Relaxed surfaces of InCuTe2 (P41212)

Miller indices refer to the conventional cell with roughly a = 7.6 Å, c = 8.6 Å. A slab's termination, or an adsorbate's site, needn't be the most stable one. Unless it was free, the lattice is the bulk crystal's, which may come from another functional.

A (201) slab (12 Cu, 12 In and 24 Te atoms), relaxed in r2SCAN+rVV10 with the first 20 atoms held:
48
Lattice="7.5443 0 0 0 19.1815 0 0 0 24.148" pbc="T T F"
Te 6.252 0.629 10.038
Te 2.239 17.412 10.042
In 2.462 12.189 10.638
Te 5.305 12.341 10.685
Te 1.533 9.556 10.784
In 6.234 9.709 10.831
Te 2.479 2.086 11.43
Te 6.012 4.485 11.427
In 1.31 4.625 11.505
Cu 5.066 2.138 11.712
Te 1.293 13.996 12.422
Cu 2.478 16.248 12.358
Te 5.065 16.009 12.515
Cu 6.25 13.756 12.579
Cu 1.294 8.684 13.225
In 5.082 6.198 13.432
Te 2.239 6.337 13.51
Te 6.252 8.736 13.507
In 2.462 1.114 14.106
Te 5.305 1.267 14.153
Te 5.464 4.397 7.164
Te 1.741 1.413 7.251
In 6.348 1.646 7.278
Te 5.973 15.706 7.794
In 2.888 3.818 7.913
Te 2.329 13.083 7.916
Cu 4.683 13.743 8.627
In 1.031 15.356 8.677
Te 5.263 8.121 8.774
Te 1.396 5.916 8.959
Cu 6.167 5.788 9.2
Cu 2.907 7.869 9.492
Cu 1.274 0.641 9.67
In 5.103 17.268 9.965
In 6.313 17.857 14.232
Te 1.582 17.63 14.26
Cu 4.632 10.38 14.523
In 1.363 12.501 14.883
Te 5.977 12.485 14.856
Te 2.297 9.96 15.198
Cu 2.713 4.533 15.293
Cu 6.493 3.145 15.373
Te 5.104 5.094 15.984
Te 1.302 2.654 16.07
In 4.73 14.592 16.096
Cu 0.818 16.176 16.261
Te 6.015 16.876 16.903
Te 2.144 14.215 16.996

A (101) slab (8 Cu, 8 In and 16 Te atoms), relaxed in r2SCAN+rVV10 with the first 13 atoms held:
32
Lattice="7.5443 0 0 0 11.6047 0 0 0 25.2679" pbc="T T F"
In 2.462 1.721 10.66
Te 5.305 1.853 10.75
In 5.082 6.774 11.535
Te 2.239 6.884 11.652
Cu 1.294 9.209 12.081
Te 6.252 9.174 12.365
Te 1.293 2.913 12.902
Cu 6.25 2.637 12.981
Cu 2.478 5.082 13.514
Te 5.065 4.806 13.592
Te 2.479 10.149 14.129
Cu 5.066 10.114 14.414
Te 6.012 0.835 14.843
Te 1.274 7.681 7.093
Te 4.969 10.009 7.659
Cu 6.426 8.027 7.887
Te 2.235 3.312 8.343
Cu 2.626 9.373 8.287
Cu 4.574 3.743 9.143
Te 6.019 5.791 9.116
In 1.384 5.841 9.164
In 6.133 10.837 9.998
Te 1.487 10.769 10.056
In 1.335 0.957 14.932
Te 1.608 5.908 15.749
In 6.318 6.149 15.746
Te 5.504 8.688 16.526
In 2.591 8.541 16.576
In 4.778 2.448 16.698
Cu 0.895 3.928 17.194
Te 2.19 1.811 17.468
Te 6.087 4.416 18.048
